Relaxed crystal structures

OsAsP (P2/m), relaxed in r2SCAN:
{"group": "P2/m", "cell": {"a": 5.265, "b": 2.994, "c": 6.065, "beta": 91.81}, "sites": [["Os", "1a", 0, 0, 0], ["Os", "1h", 0.5, 0.5, 0.5], ["As", "2m", 0.1707, 0, 0.6348], ["P", "2n", 0.3346, 0.5, 0.1273]]}

OsP3 (Pnma), relaxed in r2SCAN:
{"group": "Pnma", "cell": {"a": 15.14, "b": 3.39, "c": 4.927}, "sites": [["Os", "4c", 0.1512, 0.25, 0.3481], ["P", "4c", 0.0129, 0.25, 0.1463], ["P", "4c", 0.1183, 0.75, 0.6639], ["P", "4c", 0.2968, 0.25, 0.5277]]}

OsP3 (P21/c), relaxed in r2SCAN:
{"group": "P2_1/c", "cell": {"a": 7.31, "b": 4.888, "c": 6.9, "beta": 94.83}, "sites": [["Os", "4e", 0.1771, 0.9974, 0.9146], ["P", "4e", 0.9545, 0.336, 0.8925], ["P", "4e", 0.3191, 0.3097, 0.7038], ["P", "4e", 0.4222, 0.647, 0.8895]]}

OsP3 (P-1), relaxed in r2SCAN:
{"group": "P-1", "cell": {"a": 5.059, "b": 7.239, "c": 3.779, "alpha": 80.46, "beta": 70.69, "gamma": 92.24}, "sites": [["Os", "2i", 0.0976, 0.1831, 0.0496], ["P", "2i", 0.2858, 0.0354, 0.5295], ["P", "2i", 0.9252, 0.344, 0.5879], ["P", "2i", 0.4849, 0.4037, 0.787]]}
